Relaxed structures from a DFT study of the Σ57 (445)[1-10] symmetric tilt grain boundary in fcc Cu

They can include metastable forms and reference structures, such as a clean host or a free molecule. Learned potentials proposed many of the starting structures, and made any amorphous part.

One form of the boundary (Cu140), relaxed in r2SCAN:
140
Lattice="2.5284 0 0 0 19.0888 0 0 0 33.2185" pbc="T T T"
Cu 1.896 11.853 0.032
Cu 1.896 7.529 0.101
Cu 0.632 9.691 0.061
Cu 0.632 5.37 0.282
Cu 1.896 3.192 0.634
Cu 0.632 0.992 1.033
Cu 1.896 17.901 1.408
Cu 0.632 15.735 1.749
Cu 1.896 13.555 2.007
Cu 1.896 9.219 2.148
Cu 0.632 11.382 2.116
Cu 0.632 7.06 2.209
Cu 1.896 4.886 2.436
Cu 0.632 2.705 2.802
Cu 1.896 0.539 3.172
Cu 0.632 17.424 3.606
Cu 1.896 15.242 3.919
Cu 0.632 13.05 4.111
Cu 0.632 8.718 4.234
Cu 1.896 10.876 4.201
Cu 1.896 6.563 4.307
Cu 0.632 4.402 4.577
Cu 1.896 2.311 5.003
Cu 0.632 0.141 5.287
Cu 1.896 16.896 5.827
Cu 0.632 14.652 6.067
Cu 1.896 12.457 6.216
Cu 1.896 8.136 6.315
Cu 0.632 10.289 6.284
Cu 0.632 5.983 6.377
Cu 0.632 3.521 6.969
Cu 1.896 1.357 7.261
Cu 0.632 18.333 7.465
Cu 0.632 16.013 8.105
Cu 1.896 13.894 8.248
Cu 0.632 11.765 8.331
Cu 1.896 5.264 8.352
Cu 0.632 7.463 8.382
Cu 1.896 9.62 8.365
Cu 1.896 2.908 9.216
Cu 0.632 0.789 9.438
Cu 1.896 17.718 9.455
Cu 1.896 15.339 10.311
Cu 0.632 4.693 10.378
Cu 1.896 6.842 10.423
Cu 0.632 8.994 10.437
Cu 1.896 11.137 10.434
Cu 0.632 13.255 10.427
Cu 0.632 17.109 11.428
Cu 1.896 0.138 11.536
Cu 0.632 2.266 11.506
Cu 1.896 4.188 12.371
Cu 0.632 6.28 12.482
Cu 1.896 8.397 12.507
Cu 0.632 10.554 12.519
Cu 1.896 12.748 12.559
Cu 0.632 14.966 12.717
Cu 1.896 17.19 13.453
Cu 0.632 0.27 13.669
Cu 1.896 2.386 13.954
Cu 0.632 4.585 14.43
Cu 1.896 6.76 14.563
Cu 0.632 8.924 14.587
Cu 1.896 11.092 14.61
Cu 0.632 13.263 14.705
Cu 1.896 15.402 15.049
Cu 0.632 17.629 15.524
Cu 1.896 0.718 15.832
Cu 0.632 2.869 16.179
Cu 1.896 5.06 16.514
Cu 0.632 7.236 16.641
Cu 1.896 9.398 16.67
Cu 0.632 11.559 16.711
Cu 1.896 13.719 16.891
Cu 0.632 15.896 17.243
Cu 1.896 18.097 17.642
Cu 0.632 1.188 18.017
Cu 1.896 3.354 18.358
Cu 0.632 5.534 18.616
Cu 1.896 7.707 18.725
Cu 0.632 9.869 18.757
Cu 1.896 12.029 18.818
Cu 0.632 14.202 19.045
Cu 1.896 16.384 19.411
Cu 0.632 18.55 19.782
Cu 1.896 1.665 20.215
Cu 0.632 3.847 20.528
Cu 1.896 6.039 20.72
Cu 0.632 8.213 20.81
Cu 1.896 10.371 20.843
Cu 0.632 12.525 20.916
Cu 1.896 14.687 21.186
Cu 0.632 16.778 21.612
Cu 1.896 18.948 21.896
Cu 0.632 2.193 22.437
Cu 1.896 4.436 22.676
Cu 0.632 6.632 22.825
Cu 1.896 8.8 22.893
Cu 0.632 10.953 22.924
Cu 1.896 13.106 22.986
Cu 1.896 15.568 23.578
Cu 0.632 17.732 23.87
Cu 1.896 0.756 24.074
Cu 1.896 3.076 24.714
Cu 0.632 5.195 24.857
Cu 1.896 7.324 24.94
Cu 0.632 9.469 24.974
Cu 1.896 11.625 24.991
Cu 0.632 13.824 24.961
Cu 0.632 16.18 25.825
Cu 1.896 18.3 26.047
Cu 0.632 1.371 26.064
Cu 0.632 3.75 26.92
Cu 1.896 5.833 27.036
Cu 0.632 7.952 27.043
Cu 1.896 10.095 27.046
Cu 0.632 12.246 27.033
Cu 1.896 14.396 26.988
Cu 1.896 1.98 28.037
Cu 1.896 16.823 28.116
Cu 0.632 18.95 28.145
Cu 0.632 14.9 28.98
Cu 1.896 8.535 29.128
Cu 0.632 10.691 29.116
Cu 1.896 12.809 29.091
Cu 0.632 6.341 29.168
Cu 1.896 4.123 29.326
Cu 0.632 1.899 30.063
Cu 1.896 18.819 30.278
Cu 0.632 16.702 30.563
Cu 1.896 14.504 31.04
Cu 0.632 7.997 31.219
Cu 1.896 10.164 31.196
Cu 0.632 12.329 31.172
Cu 1.896 5.826 31.314
Cu 0.632 3.687 31.659
Cu 1.896 1.46 32.134
Cu 0.632 18.371 32.441
Cu 1.896 16.22 32.788
Cu 0.632 14.029 33.123

One form of the boundary (Cu140), relaxed in r2SCAN:
140
Lattice="2.5284 0 0 0 19.0888 0 0 0 33.2035" pbc="T T T"
Cu 1.264 9.886 0.049
Cu 0 7.72 0.485
Cu 1.264 5.524 0.878
Cu 0 3.347 1.037
Cu 1.264 1.183 1.067
Cu 1.264 15.949 1.109
Cu 0 18.111 1.067
Cu 0 13.789 1.323
Cu 1.264 11.621 1.736
Cu 0 9.424 2.241
Cu 1.264 7.257 2.673
Cu 0 5.078 2.986
Cu 0 0.74 3.149
Cu 1.264 2.903 3.12
Cu 0 15.509 3.219
Cu 1.264 17.67 3.153
Cu 1.264 13.337 3.495
Cu 0 11.15 3.927
Cu 1.264 8.965 4.471
Cu 0 6.794 4.863
Cu 1.264 4.604 5.097
Cu 1.264 0.268 5.23
Cu 0 2.429 5.206
Cu 0 17.204 5.238
Cu 1.264 15.05 5.32
Cu 0 12.88 5.643
Cu 1.264 10.769 6.121
Cu 0 8.484 6.735
Cu 1.264 6.244 7.029
Cu 0 4.05 7.211
Cu 1.264 1.88 7.288
Cu 1.264 16.675 7.32
Cu 0 18.815 7.306
Cu 0 14.529 7.387
Cu 0 12.088 8.028
Cu 1.264 9.952 8.361
Cu 1.264 7.642 9.047
Cu 0 5.521 9.232
Cu 1.264 3.391 9.331
Cu 0 1.247 9.368
Cu 1.264 13.845 9.362
Cu 0 16.036 9.385
Cu 1.264 18.189 9.377
Cu 1.264 11.488 10.279
Cu 0 9.338 10.415
Cu 0 6.978 11.28
Cu 1.264 0.63 11.443
Cu 0 2.774 11.439
Cu 1.264 4.894 11.429
Cu 0 13.294 11.375
Cu 1.264 15.431 11.426
Cu 0 17.572 11.441
Cu 1.264 8.728 12.439
Cu 0 10.84 12.498
Cu 1.264 12.758 13.344
Cu 1.264 2.159 13.521
Cu 0 14.84 13.478
Cu 1.264 16.945 13.51
Cu 0 19.079 13.512
Cu 0 4.362 13.566
Cu 1.264 6.582 13.734
Cu 0 8.786 14.503
Cu 1.264 10.916 14.87
Cu 0 13.119 15.397
Cu 1.264 0.524 15.588
Cu 0 2.695 15.609
Cu 1.264 15.29 15.56
Cu 0 17.45 15.591
Cu 1.264 4.868 15.722
Cu 0 7.001 16.106
Cu 1.264 9.202 16.651
Cu 0 11.369 17.086
Cu 1.264 13.564 17.48
Cu 0 15.742 17.638
Cu 0 0.977 17.669
Cu 1.264 3.14 17.711
Cu 1.264 17.906 17.669
Cu 0 5.3 17.925
Cu 1.264 7.468 18.337
Cu 0 9.664 18.843
Cu 1.264 11.832 19.275
Cu 0 14.011 19.587
Cu 1.264 16.186 19.722
Cu 1.264 1.419 19.755
Cu 0 3.579 19.821
Cu 0 18.348 19.751
Cu 1.264 5.752 20.096
Cu 0 7.939 20.528
Cu 1.264 10.123 21.073
Cu 0 12.295 21.465
Cu 1.264 14.485 21.699
Cu 0 1.885 21.84
Cu 0 16.66 21.807
Cu 1.264 18.821 21.832
Cu 1.264 4.039 21.922
Cu 0 6.209 22.244
Cu 1.264 8.32 22.722
Cu 0 10.605 23.336
Cu 1.264 12.845 23.631
Cu 0 15.038 23.813
Cu 0 0.274 23.907
Cu 1.264 2.414 23.921
Cu 1.264 17.209 23.889
Cu 0 4.56 23.989
Cu 0 7 24.63
Cu 1.264 9.137 24.963
Cu 1.264 11.447 25.649
Cu 0 13.568 25.833
Cu 1.264 15.698 25.933
Cu 1.264 0.9 25.979
Cu 0 3.052 25.987
Cu 1.264 5.244 25.964
Cu 0 17.841 25.97
Cu 1.264 7.601 26.881
Cu 0 9.751 27.016
Cu 0 12.111 27.881
Cu 0 1.517 28.043
Cu 1.264 3.658 28.028
Cu 0 5.795 27.977
Cu 1.264 14.195 28.03
Cu 0 16.315 28.04
Cu 1.264 18.459 28.045
Cu 1.264 10.361 29.041
Cu 0 8.249 29.1
Cu 1.264 6.331 29.946
Cu 0 0.01 30.114
Cu 1.264 2.144 30.112
Cu 0 4.248 30.08
Cu 1.264 16.93 30.122
Cu 0 14.727 30.168
Cu 1.264 12.506 30.335
Cu 0 10.302 31.104
Cu 1.264 8.173 31.472
Cu 0 5.97 31.999
Cu 0 1.639 32.193
Cu 1.264 3.799 32.162
Cu 0 16.394 32.211
Cu 1.264 18.564 32.19
Cu 1.264 14.221 32.324
Cu 0 12.087 32.708

One form of the boundary (Cu126), relaxed in r2SCAN:
126
Lattice="2.5284 0 0 0 19.0888 0 0 0 29.8543" pbc="T T T"
Cu 1.264 13.862 0.037
Cu 1.264 9.565 0.33
Cu 0 11.704 0.268
Cu 0 7.423 0.365
Cu 1.264 5.272 0.472
Cu 0 3.102 0.728
Cu 1.264 0.876 1.193
Cu 0 17.806 1.511
Cu 1.264 15.614 1.754
Cu 0 13.383 2.199
Cu 1.264 6.982 2.493
Cu 0 9.125 2.471
Cu 1.264 11.264 2.457
Cu 0 4.831 2.589
Cu 1.264 2.654 2.816
Cu 0 0.41 3.394
Cu 1.264 17.35 3.621
Cu 0 15.18 3.79
Cu 1.264 13.032 4.54
Cu 0 6.529 4.621
Cu 1.264 8.669 4.607
Cu 0 10.835 4.614
Cu 1.264 4.412 4.693
Cu 0 2.319 4.863
Cu 1.264 0.411 5.75
Cu 0 17.377 5.725
Cu 1.264 15.253 5.796
Cu 0 5.002 6.75
Cu 1.264 7.141 6.724
Cu 0 9.27 6.735
Cu 1.264 2.858 6.831
Cu 1.264 11.385 6.76
Cu 0 13.471 6.904
Cu 0 15.849 7.764
Cu 1.264 18.017 7.792
Cu 0 1.06 7.975
Cu 0 3.435 8.834
Cu 1.264 5.636 8.801
Cu 0 7.778 8.837
Cu 1.264 9.902 8.878
Cu 0 12.017 8.959
Cu 1.264 14.135 9.1
Cu 1.264 16.462 9.737
Cu 0 18.582 9.922
Cu 1.264 1.671 10.176
Cu 1.264 4.165 10.787
Cu 0 6.316 10.901
Cu 1.264 8.45 10.973
Cu 0 10.593 11.03
Cu 1.264 12.764 11.138
Cu 0 15.001 11.336
Cu 1.264 17.373 11.89
Cu 0 0.454 12.143
Cu 1.264 2.547 12.524
Cu 0 4.731 12.854
Cu 1.264 6.889 13.035
Cu 0 9.031 13.114
Cu 1.264 11.179 13.162
Cu 0 13.348 13.265
Cu 1.264 15.529 13.514
Cu 0 17.757 13.983
Cu 1.264 0.827 14.305
Cu 0 3.009 14.615
Cu 1.264 5.227 14.964
Cu 0 7.385 15.195
Cu 1.264 9.523 15.257
Cu 0 11.666 15.292
Cu 1.264 13.816 15.399
Cu 0 15.987 15.655
Cu 1.264 18.213 16.12
Cu 0 1.283 16.438
Cu 1.264 3.475 16.681
Cu 0 5.706 17.126
Cu 1.264 7.825 17.384
Cu 0 9.964 17.398
Cu 1.264 12.107 17.42
Cu 0 14.257 17.516
Cu 1.264 16.435 17.744
Cu 0 18.678 18.321
Cu 1.264 1.739 18.548
Cu 0 3.909 18.717
Cu 1.264 6.057 19.467
Cu 0 8.253 19.541
Cu 1.264 10.419 19.534
Cu 0 12.56 19.548
Cu 1.264 14.676 19.621
Cu 0 16.77 19.79
Cu 0 1.712 20.652
Cu 1.264 3.836 20.724
Cu 1.264 18.678 20.677
Cu 1.264 7.703 21.687
Cu 0 9.818 21.662
Cu 1.264 11.948 21.651
Cu 0 14.087 21.677
Cu 0 5.618 21.832
Cu 1.264 16.231 21.758
Cu 1.264 1.071 22.719
Cu 0 3.24 22.691
Cu 0 18.029 22.902
Cu 1.264 13.453 23.728
Cu 1.264 9.187 23.805
Cu 0 11.311 23.764
Cu 0 15.654 23.761
Cu 0 7.072 23.886
Cu 1.264 4.954 24.027
Cu 1.264 2.627 24.664
Cu 0 0.506 24.849
Cu 1.264 17.418 25.103
Cu 1.264 14.924 25.714
Cu 0 12.773 25.828
Cu 1.264 10.638 25.9
Cu 0 8.495 25.957
Cu 1.264 6.324 26.065
Cu 0 4.088 26.263
Cu 1.264 1.716 26.817
Cu 0 18.634 27.07
Cu 1.264 16.542 27.451
Cu 0 14.358 27.781
Cu 0 10.058 28.041
Cu 1.264 12.2 27.962
Cu 1.264 7.91 28.089
Cu 0 5.741 28.192
Cu 1.264 3.56 28.441
Cu 0 1.332 28.91
Cu 1.264 18.262 29.233
Cu 0 16.08 29.542

The cleaved cell (Cu140), relaxed in r2SCAN:
140
Lattice="2.5284 0 0 0 19.0888 0 0 0 46.2185" pbc="T T F"
Cu 0.633 3.681 6.795
Cu 1.897 5.797 6.947
Cu 0.633 7.935 7.129
Cu 1.897 10.095 7.291
Cu 0.633 12.27 7.488
Cu 1.897 14.454 7.721
Cu 0.633 16.635 7.984
Cu 1.897 18.808 8.262
Cu 0.633 1.881 8.501
Cu 1.897 4.059 8.848
Cu 0.633 6.253 9.059
Cu 1.897 8.423 9.222
Cu 0.633 10.594 9.381
Cu 1.897 12.774 9.582
Cu 0.633 14.958 9.826
Cu 1.897 17.145 10.098
Cu 0.633 0.246 10.385
Cu 1.897 2.408 10.691
Cu 0.633 4.583 10.966
Cu 1.897 6.753 11.17
Cu 0.633 8.92 11.322
Cu 1.897 11.092 11.48
Cu 0.633 13.276 11.688
Cu 1.897 15.466 11.945
Cu 0.633 17.652 12.225
Cu 1.897 0.743 12.543
Cu 0.633 2.912 12.852
Cu 1.897 5.077 13.105
Cu 0.633 7.244 13.285
Cu 1.897 9.411 13.424
Cu 0.633 11.586 13.573
Cu 1.897 13.776 13.792
Cu 0.633 15.969 14.069
Cu 1.897 18.148 14.363
Cu 0.633 1.239 14.714
Cu 1.897 3.402 15.025
Cu 0.633 5.566 15.247
Cu 1.897 7.735 15.399
Cu 0.633 9.904 15.522
Cu 1.897 12.079 15.656
Cu 0.633 14.274 15.893
Cu 1.897 16.46 16.204
Cu 0.633 18.618 16.503
Cu 1.897 1.724 16.91
Cu 0.633 3.898 17.199
Cu 1.897 6.08 17.379
Cu 0.633 8.251 17.508
Cu 1.897 10.417 17.611
Cu 0.633 12.584 17.727
Cu 1.897 14.761 17.999
Cu 0.633 16.852 18.381
Cu 1.897 19.017 18.614
Cu 0.633 2.251 19.129
Cu 1.897 4.488 19.354
Cu 0.633 6.674 19.51
Cu 1.897 8.84 19.612
Cu 0.633 10.998 19.691
Cu 1.897 13.162 19.773
Cu 1.897 15.646 20.362
Cu 0.633 17.811 20.623
Cu 1.897 0.831 20.79
Cu 1.897 3.147 21.407
Cu 0.633 5.257 21.555
Cu 1.897 7.377 21.65
Cu 0.633 9.519 21.71
Cu 0.633 13.896 21.723
Cu 1.897 11.683 21.751
Cu 0.633 16.262 22.592
Cu 0.633 1.452 22.78
Cu 1.897 18.383 22.785
Cu 0.633 3.821 23.622
Cu 1.897 14.466 23.733
Cu 1.897 5.898 23.756
Cu 0.633 8.013 23.771
Cu 1.897 10.155 23.789
Cu 0.633 12.312 23.782
Cu 1.897 2.062 24.757
Cu 1.897 16.909 24.867
Cu 0.633 19.035 24.872
Cu 0.633 14.973 25.711
Cu 1.897 12.877 25.827
Cu 0.633 6.407 25.892
Cu 1.897 8.596 25.863
Cu 0.633 10.753 25.856
Cu 1.897 4.197 26.044
Cu 0.633 1.976 26.784
Cu 1.897 18.897 26.999
Cu 0.633 16.783 27.282
Cu 1.897 14.581 27.76
Cu 1.897 10.235 27.936
Cu 0.633 12.403 27.898
Cu 1.897 5.905 28.043
Cu 0.633 8.071 27.959
Cu 0.633 3.768 28.378
Cu 1.897 1.543 28.856
Cu 0.633 18.457 29.157
Cu 1.897 16.306 29.495
Cu 0.633 14.11 29.83
Cu 0.633 9.766 30.022
Cu 1.897 11.931 29.967
Cu 1.897 7.607 30.067
Cu 0.633 5.452 30.229
Cu 1.897 3.278 30.57
Cu 0.633 1.077 30.972
Cu 1.897 17.991 31.331
Cu 0.633 15.822 31.659
Cu 1.897 13.636 31.918
Cu 0.633 11.457 32.043
Cu 1.897 9.289 32.112
Cu 0.633 7.132 32.185
Cu 1.897 4.97 32.384
Cu 0.633 2.792 32.734
Cu 1.897 0.622 33.116
Cu 0.633 17.511 33.513
Cu 1.897 15.328 33.816
Cu 0.633 13.129 34.008
Cu 1.897 10.94 34.121
Cu 0.633 8.776 34.204
Cu 1.897 6.627 34.297
Cu 0.633 4.485 34.523
Cu 1.897 2.391 34.921
Cu 0.633 0.197 35.233
Cu 1.897 16.993 35.716
Cu 0.633 14.757 35.945
Cu 1.897 12.522 36.081
Cu 0.633 10.338 36.202
Cu 1.897 8.182 36.298
Cu 0.633 6.034 36.383
Cu 0.633 3.602 36.888
Cu 1.897 1.396 37.138
Cu 0.633 18.362 37.426
Cu 1.897 13.965 38.038
Cu 0.633 16.067 38.034
Cu 0.633 11.829 38.171
Cu 1.897 9.676 38.289
Cu 1.897 5.319 38.372
Cu 0.633 7.512 38.38
Cu 1.897 2.972 38.991
Cu 0.633 0.855 39.31
Cu 1.897 17.764 39.423

The cleaved cell (Cu140), relaxed in r2SCAN:
140
Lattice="2.5284 0 0 0 19.0888 0 0 0 46.2185" pbc="T T F"
Cu 1.897 4.646 6.78
Cu 1.897 2.225 6.943
Cu 0.633 6.771 6.98
Cu 1.897 8.922 7.176
Cu 0.633 11.09 7.37
Cu 1.897 13.273 7.583
Cu 0.633 15.458 7.824
Cu 1.897 17.636 8.083
Cu 0.633 0.713 8.362
Cu 0.633 3.484 8.652
Cu 1.897 5.748 8.952
Cu 0.633 7.944 9.153
Cu 1.897 10.129 9.339
Cu 0.633 12.311 9.538
Cu 1.897 14.495 9.767
Cu 0.633 16.679 10.024
Cu 1.897 18.859 10.308
Cu 0.633 1.929 10.586
Cu 1.897 4.087 10.803
Cu 0.633 6.275 11.07
Cu 1.897 8.452 11.264
Cu 0.633 10.628 11.446
Cu 1.897 12.808 11.649
Cu 0.633 14.992 11.888
Cu 1.897 17.171 12.159
Cu 0.633 0.264 12.45
Cu 1.897 2.442 12.728
Cu 0.633 4.604 12.964
Cu 1.897 6.773 13.194
Cu 0.633 8.944 13.374
Cu 1.897 11.12 13.547
Cu 0.633 13.306 13.755
Cu 1.897 15.493 14.011
Cu 0.633 17.68 14.289
Cu 1.897 0.774 14.596
Cu 0.633 2.943 14.886
Cu 1.897 5.101 15.123
Cu 0.633 7.266 15.321
Cu 1.897 9.434 15.48
Cu 0.633 11.612 15.64
Cu 1.897 13.801 15.858
Cu 0.633 15.994 16.129
Cu 1.897 18.176 16.42
Cu 0.633 1.269 16.759
Cu 1.897 3.431 17.056
Cu 0.633 5.591 17.276
Cu 1.897 7.757 17.444
Cu 0.633 9.928 17.578
Cu 1.897 12.106 17.721
Cu 0.633 14.303 17.954
Cu 1.897 16.49 18.257
Cu 0.633 18.651 18.551
Cu 1.897 1.759 18.949
Cu 0.633 3.932 19.235
Cu 1.897 6.11 19.42
Cu 0.633 8.281 19.557
Cu 1.897 10.446 19.667
Cu 0.633 12.616 19.789
Cu 1.897 14.792 20.056
Cu 0.633 16.887 20.428
Cu 1.897 19.054 20.661
Cu 0.633 2.286 21.167
Cu 1.897 4.523 21.396
Cu 0.633 6.708 21.557
Cu 1.897 8.873 21.666
Cu 0.633 11.032 21.746
Cu 1.897 13.197 21.831
Cu 1.897 15.679 22.405
Cu 0.633 17.851 22.66
Cu 1.897 0.873 22.834
Cu 1.897 3.185 23.452
Cu 0.633 5.295 23.603
Cu 1.897 7.412 23.71
Cu 0.633 9.55 23.77
Cu 1.897 11.712 23.808
Cu 0.633 13.926 23.781
Cu 0.633 16.298 24.626
Cu 0.633 1.49 24.826
Cu 1.897 18.42 24.819
Cu 0.633 3.858 25.661
Cu 1.897 5.936 25.812
Cu 0.633 8.051 25.836
Cu 1.897 10.194 25.848
Cu 0.633 12.352 25.836
Cu 1.897 14.509 25.782
Cu 1.897 2.105 26.806
Cu 1.897 16.95 26.897
Cu 0.633 19.078 26.908
Cu 0.633 15.021 27.755
Cu 1.897 8.644 27.936
Cu 0.633 10.799 27.921
Cu 1.897 12.924 27.879
Cu 0.633 6.458 27.958
Cu 1.897 4.252 28.094
Cu 0.633 2.048 28.832
Cu 1.897 18.97 29.032
Cu 0.633 16.848 29.304
Cu 1.897 14.637 29.796
Cu 0.633 8.133 30.043
Cu 1.897 10.293 30.009
Cu 0.633 12.457 29.952
Cu 1.897 5.972 30.11
Cu 0.633 3.84 30.429
Cu 1.897 1.615 30.899
Cu 0.633 18.528 31.176
Cu 1.897 16.373 31.51
Cu 0.633 14.169 31.863
Cu 1.897 11.989 32.027
Cu 0.633 9.828 32.104
Cu 1.897 7.671 32.162
Cu 0.633 5.523 32.299
Cu 1.897 3.355 32.617
Cu 0.633 1.149 33.01
Cu 1.897 18.062 33.34
Cu 0.633 15.889 33.664
Cu 1.897 13.698 33.954
Cu 0.633 11.52 34.114
Cu 1.897 9.353 34.201
Cu 0.633 7.197 34.291
Cu 1.897 5.042 34.452
Cu 0.633 2.864 34.768
Cu 1.897 0.679 35.144
Cu 0.633 17.58 35.505
Cu 1.897 15.405 35.809
Cu 0.633 13.199 36.049
Cu 1.897 11.008 36.2
Cu 0.633 8.838 36.299
Cu 1.897 6.681 36.414
Cu 0.633 4.548 36.581
Cu 1.897 2.414 36.929
Cu 0.633 0.223 37.267
Cu 1.897 17.052 37.704
Cu 0.633 14.85 37.916
Cu 1.897 12.636 38.125
Cu 0.633 10.433 38.273
Cu 1.897 8.245 38.385
Cu 0.633 6.062 38.509
Cu 0.633 3.539 38.807
Cu 1.897 1.381 39.171
Cu 0.633 18.333 39.438
